Relaxed structures from a DFT study of EtCOOH adsorbed on bare θ-TaN(0001), ending in Ta

They can include metastable forms and reference structures, such as a clean host or a free molecule. Learned potentials proposed many of the starting structures, and made any amorphous part.

A slab (C3H6N36O2Ta48), relaxed in r2SCAN+rVV10 with the first 36 atoms held:
95
Lattice="10.1499 0 0 -5.0749 8.79 0 0 0 30" pbc="T T F"
Ta 0 0 5
Ta 5.075 0 5
Ta 2.537 1.465 5
Ta 7.612 1.465 5
Ta 0 2.93 5
Ta 5.075 2.93 5
Ta -2.537 4.395 5
Ta 2.537 4.395 5
Ta 0 5.86 5
Ta 5.075 5.86 5
Ta -2.537 7.325 5
Ta 2.537 7.325 5
N 3.383 0 6.44
N 8.458 0 6.44
N 0.846 1.465 6.44
N 5.921 1.465 6.44
N -1.692 2.93 6.44
N 3.383 2.93 6.44
N 0.846 4.395 6.44
N 5.921 4.395 6.44
N -1.692 5.86 6.44
N 3.383 5.86 6.44
N -4.229 7.325 6.44
N 0.846 7.325 6.44
Ta 0 0 7.88
Ta 5.075 0 7.88
Ta 2.537 1.465 7.88
Ta 7.612 1.465 7.88
Ta 0 2.93 7.88
Ta 5.075 2.93 7.88
Ta -2.537 4.395 7.88
Ta 2.537 4.395 7.88
Ta 0 5.86 7.88
Ta 5.075 5.86 7.88
Ta -2.537 7.325 7.88
Ta 2.537 7.325 7.88
N 8.46 0 9.323
N 0.842 1.463 9.323
N 5.921 1.464 9.322
N -1.694 2.934 9.326
N 3.381 2.928 9.32
N 0.843 4.394 9.324
N 5.923 4.395 9.324
N -1.693 5.857 9.327
N 3.384 5.859 9.322
N -4.229 7.325 9.325
N 0.848 7.324 9.322
N -1.692 8.787 9.32
Ta 0.001 0.001 10.774
Ta 2.532 1.461 10.761
Ta 7.613 1.468 10.769
Ta -0.006 2.933 10.771
Ta 5.073 2.927 10.763
Ta -2.54 4.399 10.786
Ta 2.535 4.392 10.762
Ta -0.002 5.862 10.771
Ta 5.076 5.857 10.767
Ta -2.536 7.325 10.767
Ta 2.545 7.326 10.767
Ta 0.004 8.788 10.763
N 3.398 0.008 12.171
N 8.463 0.007 12.192
N 0.831 1.466 12.184
N 5.92 1.458 12.173
N 3.372 2.924 12.172
N 8.448 2.935 12.198
N 0.841 4.398 12.179
N 5.907 4.385 12.18
N -1.689 5.868 12.195
N 3.38 5.851 12.175
N 0.858 7.324 12.18
N 5.919 7.324 12.198
Ta 5.091 0.017 13.638
Ta 2.543 1.483 13.623
Ta 7.614 1.461 13.642
Ta -0.007 2.909 13.648
Ta 5.047 2.923 13.632
Ta 2.527 4.385 13.64
Ta 5.034 5.815 13.631
Ta 0.044 5.853 13.648
Ta 2.521 7.321 13.635
Ta 10.147 0.001 13.668
Ta 7.582 4.367 13.73
Ta -2.505 7.357 13.663
O 5.924 7.143 15.007
C -2.933 6.725 15.719
O -2.928 5.294 15.776
H 6.531 4.929 16.36
H 2.896 0.495 16.655
H 1.138 0.382 16.786
C -2.897 7.292 17.104
C 2.079 0.015 17.2
H -1.956 6.944 17.541
H -3.709 6.827 17.686
H 2.134 0.327 18.244

A slab (C3H6N36O2Ta48), relaxed in r2SCAN+rVV10 with the first 36 atoms held:
95
Lattice="10.1499 0 0 -5.0749 8.79 0 0 0 30" pbc="T T F"
Ta 0 0 5
Ta 5.075 0 5
Ta 2.537 1.465 5
Ta 7.612 1.465 5
Ta 0 2.93 5
Ta 5.075 2.93 5
Ta -2.537 4.395 5
Ta 2.537 4.395 5
Ta 0 5.86 5
Ta 5.075 5.86 5
Ta -2.537 7.325 5
Ta 2.537 7.325 5
N 3.383 0 6.44
N 8.458 0 6.44
N 0.846 1.465 6.44
N 5.921 1.465 6.44
N -1.692 2.93 6.44
N 3.383 2.93 6.44
N 0.846 4.395 6.44
N 5.921 4.395 6.44
N -1.692 5.86 6.44
N 3.383 5.86 6.44
N -4.229 7.325 6.44
N 0.846 7.325 6.44
Ta 0 0 7.88
Ta 5.075 0 7.88
Ta 2.537 1.465 7.88
Ta 7.612 1.465 7.88
Ta 0 2.93 7.88
Ta 5.075 2.93 7.88
Ta -2.537 4.395 7.88
Ta 2.537 4.395 7.88
Ta 0 5.86 7.88
Ta 5.075 5.86 7.88
Ta -2.537 7.325 7.88
Ta 2.537 7.325 7.88
N 3.381 0.002 9.324
N 8.459 0.001 9.319
N 0.847 1.465 9.326
N 5.919 1.466 9.322
N -1.692 2.931 9.322
N 3.38 2.925 9.327
N 0.847 4.392 9.324
N 5.918 4.395 9.323
N -1.692 5.86 9.321
N 3.385 5.856 9.323
N 0.847 7.323 9.32
N 5.92 7.324 9.325
Ta -0.002 0.001 10.765
Ta 5.077 0 10.763
Ta 2.534 1.461 10.786
Ta 7.611 1.469 10.764
Ta -0.001 2.927 10.772
Ta 5.072 2.929 10.769
Ta 2.538 4.388 10.772
Ta 7.607 4.401 10.766
Ta 0.004 5.859 10.763
Ta 5.073 5.86 10.775
Ta -2.535 7.327 10.765
Ta 2.543 7.322 10.761
N 8.443 0.008 12.17
N 0.838 1.464 12.195
N 5.925 1.464 12.174
N 3.382 2.92 12.198
N 8.449 2.938 12.179
N 0.843 4.389 12.181
N 5.912 4.396 12.192
N 3.388 5.848 12.187
N -1.685 5.859 12.173
N -4.228 7.323 12.196
N 0.855 7.317 12.172
N -1.679 8.782 12.179
Ta 7.588 1.467 13.641
Ta 5.073 2.931 13.643
Ta 7.615 4.377 13.635
Ta 0.006 5.853 13.64
Ta -2.477 7.308 13.623
Ta 2.517 7.322 13.621
Ta 0.019 8.765 13.632
Ta 10.109 0.015 13.656
Ta 2.584 1.452 13.731
Ta -0.023 2.969 13.651
Ta 2.555 4.402 13.652
Ta 5.078 5.866 13.674
O -4.081 7.412 14.988
C -4.36 8.776 15.702
O 1.951 0.679 15.792
H 2.598 0.25 16.381
H 4.287 7.881 16.854
C 5.18 8.484 17.035
H -0.24 0.65 17.441
H -3.655 6.843 17.589
C -4.029 7.778 18.011
H -3.175 8.402 18.288
H 5.595 7.542 18.936

A slab (C3H6N36O2Ta48), relaxed in r2SCAN+rVV10 with the first 36 atoms held:
95
Lattice="10.1499 0 0 -5.0749 8.79 0 0 0 30" pbc="T T F"
Ta 0 0 5
Ta 5.075 0 5
Ta 2.537 1.465 5
Ta 7.612 1.465 5
Ta 0 2.93 5
Ta 5.075 2.93 5
Ta -2.537 4.395 5
Ta 2.537 4.395 5
Ta 0 5.86 5
Ta 5.075 5.86 5
Ta -2.537 7.325 5
Ta 2.537 7.325 5
N 3.383 0 6.44
N 8.458 0 6.44
N 0.846 1.465 6.44
N 5.921 1.465 6.44
N -1.692 2.93 6.44
N 3.383 2.93 6.44
N 0.846 4.395 6.44
N 5.921 4.395 6.44
N -1.692 5.86 6.44
N 3.383 5.86 6.44
N -4.229 7.325 6.44
N 0.846 7.325 6.44
Ta 0 0 7.88
Ta 5.075 0 7.88
Ta 2.537 1.465 7.88
Ta 7.612 1.465 7.88
Ta 0 2.93 7.88
Ta 5.075 2.93 7.88
Ta -2.537 4.395 7.88
Ta 2.537 4.395 7.88
Ta 0 5.86 7.88
Ta 5.075 5.86 7.88
Ta -2.537 7.325 7.88
Ta 2.537 7.325 7.88
N 8.461 0 9.323
N 0.845 1.465 9.322
N 5.919 1.461 9.322
N 3.381 2.927 9.321
N 8.456 2.931 9.32
N 0.845 4.397 9.321
N 5.919 4.393 9.322
N -1.692 5.861 9.324
N 3.386 5.858 9.322
N 0.847 7.325 9.321
N 5.92 7.325 9.327
N -1.692 8.788 9.326
Ta 0.002 0.005 10.775
Ta 2.536 1.466 10.77
Ta 7.613 1.463 10.764
Ta -0.002 2.937 10.764
Ta 5.073 2.923 10.765
Ta 2.537 4.397 10.763
Ta 7.609 4.391 10.766
Ta 0.003 5.864 10.767
Ta 5.077 5.854 10.775
Ta -2.541 7.327 10.773
Ta 2.541 7.325 10.766
Ta 0 8.786 10.772
N 8.446 0 12.166
N 0.851 1.49 12.172
N 5.926 1.46 12.178
N 3.377 2.928 12.18
N 8.452 2.934 12.178
N 0.847 4.404 12.174
N 5.93 4.373 12.17
N -1.69 5.85 12.18
N 3.37 5.857 12.166
N 0.862 7.324 12.19
N 5.911 7.321 12.208
N -1.696 8.787 12.213
Ta 5.13 0.013 13.638
Ta 2.52 1.494 13.637
Ta 7.607 1.487 13.644
Ta 0.012 2.91 13.626
Ta 5.083 2.949 13.632
Ta 2.537 4.372 13.641
Ta -2.564 7.292 13.637
Ta 2.539 7.327 13.634
Ta 10.119 0.013 13.671
Ta -2.526 4.401 13.658
Ta 0.01 5.849 13.658
Ta 5.043 5.834 13.669
O -1.644 5.841 14.832
O 3.423 0.005 14.956
C 5.746 7.329 15
H -1.692 8.755 15.919
C -4.224 7.361 16.503
H -3.174 7.123 16.738
H 5.255 5.342 16.926
H -4.407 8.37 16.895
H 3.989 6.562 17.043
C 5.043 6.364 17.251
H 5.205 6.428 18.329

A slab (C3H6N36O2Ta48), relaxed in rev-vdW-DF2 with the first 36 atoms held:
95
Lattice="10.1844 0 0 -5.0922 8.8199 0 0 0 30.102" pbc="T T F"
Ta 0 0 5.017
Ta 5.092 0 5.017
Ta 2.546 1.47 5.017
Ta 7.638 1.47 5.017
Ta 0 2.94 5.017
Ta 5.092 2.94 5.017
Ta -2.546 4.41 5.017
Ta 2.546 4.41 5.017
Ta 0 5.88 5.017
Ta 5.092 5.88 5.017
Ta -2.546 7.35 5.017
Ta 2.546 7.35 5.017
N 3.394 0 6.462
N 8.487 0 6.462
N 0.849 1.47 6.462
N 5.941 1.47 6.462
N -1.698 2.94 6.462
N 3.395 2.94 6.462
N 0.849 4.41 6.462
N 5.941 4.41 6.462
N -1.698 5.88 6.462
N 3.394 5.88 6.462
N -4.243 7.35 6.462
N 0.849 7.35 6.462
Ta 0 0 7.907
Ta 5.092 0 7.907
Ta 2.546 1.47 7.907
Ta 7.638 1.47 7.907
Ta 0 2.94 7.907
Ta 5.092 2.94 7.907
Ta -2.546 4.41 7.907
Ta 2.546 4.41 7.907
Ta 0 5.88 7.907
Ta 5.092 5.88 7.907
Ta -2.546 7.35 7.907
Ta 2.546 7.35 7.907
N 8.489 0.001 9.355
N 0.845 1.469 9.355
N 5.942 1.47 9.355
N -1.7 2.944 9.358
N 3.392 2.938 9.352
N 0.846 4.409 9.356
N 5.943 4.41 9.356
N -1.698 5.877 9.358
N 3.395 5.879 9.353
N 0.851 7.349 9.354
N -4.243 7.35 9.356
N -1.697 8.818 9.352
Ta 0.001 0.001 10.809
Ta 2.541 1.466 10.799
Ta 7.639 1.473 10.806
Ta -0.006 2.942 10.808
Ta 5.09 2.937 10.8
Ta -2.549 4.414 10.821
Ta 2.544 4.406 10.799
Ta -0.002 5.882 10.808
Ta 5.093 5.877 10.802
Ta -2.545 7.35 10.801
Ta 2.554 7.352 10.803
Ta 0.004 8.818 10.8
N 3.408 0.005 12.213
N 8.492 0.007 12.234
N 0.835 1.468 12.227
N 5.942 1.464 12.215
N 3.385 2.933 12.215
N 8.477 2.948 12.239
N 0.844 4.412 12.219
N 5.929 4.402 12.222
N -1.695 5.886 12.238
N 3.391 5.872 12.216
N -4.242 7.347 12.238
N 0.86 7.35 12.221
Ta 5.106 0.014 13.681
Ta 2.554 1.487 13.667
Ta 7.639 1.466 13.687
Ta -0.004 2.921 13.692
Ta 5.069 2.934 13.677
Ta 2.536 4.402 13.683
Ta 5.05 5.833 13.669
Ta 0.037 5.87 13.689
Ta 2.526 7.348 13.679
Ta -2.514 7.375 13.707
Ta 5.091 8.818 13.711
Ta 7.619 4.386 13.767
O 5.92 7.185 15.052
O -2.959 5.32 15.829
C -2.957 6.753 15.776
H 6.521 4.948 16.412
H 2.905 0.502 16.722
H 1.133 0.401 16.852
C -2.924 7.324 17.163
C 2.078 0.021 17.268
H -1.979 6.967 17.607
H -3.746 6.857 17.748
H 2.134 0.329 18.322

A slab (C3H6N36O2Ta48), relaxed in vdW-DF2 with the first 36 atoms held:
95
Lattice="10.427 0 0 -5.2135 9.03 0 0 0 30.819" pbc="T T F"
Ta 0 0 5.137
Ta 5.214 0 5.137
Ta 2.606 1.505 5.137
Ta 7.82 1.505 5.137
Ta 0 3.01 5.137
Ta 5.214 3.01 5.137
Ta -2.606 4.515 5.137
Ta 2.606 4.515 5.137
Ta 0 6.02 5.137
Ta 5.213 6.02 5.137
Ta -2.606 7.525 5.137
Ta 2.606 7.525 5.137
N 3.475 0 6.616
N 8.689 0 6.616
N 0.869 1.505 6.616
N 6.083 1.505 6.616
N -1.738 3.01 6.616
N 3.475 3.01 6.616
N 0.869 4.515 6.616
N 6.083 4.515 6.616
N -1.738 6.02 6.616
N 3.475 6.02 6.616
N -4.345 7.525 6.616
N 0.869 7.525 6.616
Ta 0 0 8.095
Ta 5.214 0 8.095
Ta 2.606 1.505 8.095
Ta 7.82 1.505 8.095
Ta 0 3.01 8.095
Ta 5.214 3.01 8.095
Ta -2.606 4.515 8.095
Ta 2.606 4.515 8.095
Ta 0 6.02 8.095
Ta 5.213 6.02 8.095
Ta -2.606 7.525 8.095
Ta 2.606 7.525 8.095
N 8.69 0.001 9.571
N 0.868 1.504 9.569
N 6.082 1.505 9.575
N -1.742 3.017 9.578
N 3.476 3.007 9.573
N 0.867 4.513 9.573
N 6.087 4.515 9.578
N -1.74 6.019 9.588
N 3.477 6.017 9.568
N 0.867 7.525 9.575
N 6.082 7.523 9.572
N -1.737 9.025 9.577
Ta 2.608 7.525 11.049
Ta 5.216 0 11.065
Ta 10.422 0 11.051
Ta 2.606 1.494 11.056
Ta 7.819 1.514 11.058
Ta -0.006 3.013 11.058
Ta 5.217 3.01 11.06
Ta -2.606 4.529 11.105
Ta 2.607 4.508 11.053
Ta 0 6.014 11.071
Ta 5.213 6.015 11.058
Ta -2.609 7.521 11.079
N 8.69 0.013 12.484
N 0.853 1.511 12.493
N 6.081 1.499 12.504
N 3.479 2.998 12.49
N 8.68 3.018 12.518
N 0.891 4.481 12.472
N 6.07 4.513 12.522
N 3.483 6.013 12.488
N 0.88 7.527 12.505
N 6.038 7.525 12.469
N -1.725 9.025 12.518
N -1.714 6.058 12.565
Ta -0.001 0.011 14.024
Ta 5.233 0.021 14.035
Ta 7.822 1.469 13.996
Ta 2.617 1.56 13.987
Ta 0.044 2.978 13.998
Ta 5.191 3 14.003
Ta 2.605 4.524 14.004
Ta 5.164 6.046 14.023
Ta 0.057 6.072 14.03
Ta 2.604 7.532 13.973
Ta -2.592 7.593 14.074
Ta 7.808 4.375 14.261
O 6.055 7.502 15.206
C -1.062 7.202 15.439
O 7.742 4.512 16.193
H 7.515 3.924 16.925
C -0.89 7.288 16.956
H -0.061 7.98 17.169
H -0.557 6.315 17.341
H -2.463 8.736 17.425
H -2.972 7.052 17.584
C -2.14 7.74 17.744
H -1.921 7.779 18.814

A slab (C3H6N36O2Ta48), relaxed in rev-vdW-DF2 with the first 36 atoms held:
95
Lattice="10.1844 0 0 -5.0922 8.8199 0 0 0 30.102" pbc="T T F"
Ta 0 0 5.017
Ta 5.092 0 5.017
Ta 2.546 1.47 5.017
Ta 7.638 1.47 5.017
Ta 0 2.94 5.017
Ta 5.092 2.94 5.017
Ta -2.546 4.41 5.017
Ta 2.546 4.41 5.017
Ta 0 5.88 5.017
Ta 5.092 5.88 5.017
Ta -2.546 7.35 5.017
Ta 2.546 7.35 5.017
N 3.394 0 6.462
N 8.487 0 6.462
N 0.849 1.47 6.462
N 5.941 1.47 6.462
N -1.698 2.94 6.462
N 3.395 2.94 6.462
N 0.849 4.41 6.462
N 5.941 4.41 6.462
N -1.698 5.88 6.462
N 3.394 5.88 6.462
N -4.243 7.35 6.462
N 0.849 7.35 6.462
Ta 0 0 7.907
Ta 5.092 0 7.907
Ta 2.546 1.47 7.907
Ta 7.638 1.47 7.907
Ta 0 2.94 7.907
Ta 5.092 2.94 7.907
Ta -2.546 4.41 7.907
Ta 2.546 4.41 7.907
Ta 0 5.88 7.907
Ta 5.092 5.88 7.907
Ta -2.546 7.35 7.907
Ta 2.546 7.35 7.907
N 8.49 0 9.355
N 0.848 1.47 9.354
N 5.939 1.467 9.354
N -1.699 2.941 9.351
N 3.393 2.937 9.353
N 0.848 4.413 9.353
N 5.939 4.408 9.354
N -1.698 5.881 9.355
N 3.397 5.879 9.354
N -4.244 7.35 9.359
N 0.85 7.351 9.352
N -1.698 8.818 9.357
Ta 0.002 0.006 10.811
Ta 2.545 1.471 10.806
Ta 7.639 1.469 10.801
Ta -0.002 2.947 10.801
Ta 5.09 2.934 10.803
Ta 2.545 4.412 10.8
Ta 7.636 4.406 10.802
Ta 0.002 5.884 10.803
Ta 5.094 5.874 10.812
Ta -2.549 7.352 10.81
Ta 2.55 7.351 10.802
Ta 0 8.816 10.808
N 8.475 -0.001 12.208
N 0.856 1.494 12.213
N 5.946 1.465 12.221
N 3.389 2.939 12.223
N 8.482 2.944 12.22
N 0.849 4.42 12.216
N 5.951 4.39 12.212
N -1.696 5.869 12.221
N 3.381 5.879 12.208
N 0.863 7.349 12.232
N 5.931 7.346 12.25
N -1.702 8.817 12.254
Ta 5.147 0.015 13.68
Ta 10.155 0.012 13.71
Ta 2.529 1.5 13.679
Ta 7.635 1.489 13.687
Ta 0.015 2.917 13.672
Ta 5.103 2.963 13.678
Ta -2.534 4.414 13.697
Ta 2.544 4.391 13.685
Ta 0.01 5.868 13.697
Ta 5.061 5.857 13.71
Ta -2.574 7.317 13.685
Ta 2.541 7.352 13.677
O -1.649 5.852 14.887
O 3.437 0.014 15.008
C 5.771 7.356 15.05
H -1.693 8.799 15.983
C -4.248 7.386 16.559
H -3.184 7.183 16.806
H 5.329 5.335 16.974
H -4.469 8.396 16.954
H 4.012 6.521 17.09
C 5.08 6.357 17.302
H 5.237 6.425 18.389

A slab (C3H6N36O2Ta48), relaxed in vdW-DF2 with the first 36 atoms held:
95
Lattice="10.427 0 0 -5.2135 9.03 0 0 0 30.819" pbc="T T F"
Ta 0 0 5.137
Ta 5.214 0 5.137
Ta 2.606 1.505 5.137
Ta 7.82 1.505 5.137
Ta 0 3.01 5.137
Ta 5.214 3.01 5.137
Ta -2.606 4.515 5.137
Ta 2.606 4.515 5.137
Ta 0 6.02 5.137
Ta 5.213 6.02 5.137
Ta -2.606 7.525 5.137
Ta 2.606 7.525 5.137
N 3.475 0 6.616
N 8.689 0 6.616
N 0.869 1.505 6.616
N 6.083 1.505 6.616
N -1.738 3.01 6.616
N 3.475 3.01 6.616
N 0.869 4.515 6.616
N 6.083 4.515 6.616
N -1.738 6.02 6.616
N 3.475 6.02 6.616
N -4.345 7.525 6.616
N 0.869 7.525 6.616
Ta 0 0 8.095
Ta 5.214 0 8.095
Ta 2.606 1.505 8.095
Ta 7.82 1.505 8.095
Ta 0 3.01 8.095
Ta 5.214 3.01 8.095
Ta -2.606 4.515 8.095
Ta 2.606 4.515 8.095
Ta 0 6.02 8.095
Ta 5.213 6.02 8.095
Ta -2.606 7.525 8.095
Ta 2.606 7.525 8.095
N 8.692 0 9.577
N 0.868 1.505 9.576
N 6.08 1.501 9.576
N 3.474 3.007 9.575
N 8.687 3.011 9.573
N 0.867 4.518 9.575
N 6.081 4.513 9.576
N -1.738 6.021 9.577
N 3.479 6.019 9.576
N -4.345 7.525 9.582
N 0.869 7.525 9.575
N -1.739 9.028 9.58
Ta 0.003 0.006 11.071
Ta 2.605 1.506 11.064
Ta 7.822 1.501 11.059
Ta -0.003 3.019 11.059
Ta 5.211 3.001 11.061
Ta 2.606 4.519 11.058
Ta 7.816 4.511 11.059
Ta 0.002 6.025 11.061
Ta 5.216 6.013 11.071
Ta -2.61 7.528 11.068
Ta 2.613 7.525 11.061
Ta -0.001 9.025 11.067
N 0.877 1.534 12.497
N 6.088 1.494 12.504
N 3.466 3.01 12.505
N 8.681 3.013 12.502
N 0.869 4.529 12.498
N 6.092 4.489 12.494
N -1.74 6.011 12.507
N 3.465 6.017 12.49
N 0.886 7.524 12.517
N 6.077 7.521 12.541
N -1.746 9.024 12.545
N 3.468 9.029 12.49
Ta 5.28 0.019 14.014
Ta 7.817 1.524 14.019
Ta 2.586 1.551 14.011
Ta 0.021 2.977 14.002
Ta 5.23 3.041 14.009
Ta -2.595 4.509 14.028
Ta 2.607 4.495 14.016
Ta 0.013 6.002 14.032
Ta -2.641 7.487 14.013
Ta 2.587 7.526 14.007
Ta 10.394 0.009 14.052
Ta 5.18 5.996 14.051
O -1.691 5.989 15.226
O 3.519 0.017 15.367
C 5.872 7.524 15.407
H -1.719 9.011 16.338
C -4.367 7.583 16.928
H -3.33 7.304 17.172
H -4.502 8.61 17.294
H 5.279 5.606 17.451
H 4.076 6.896 17.533
C 5.123 6.651 17.731
H 5.306 6.753 18.803
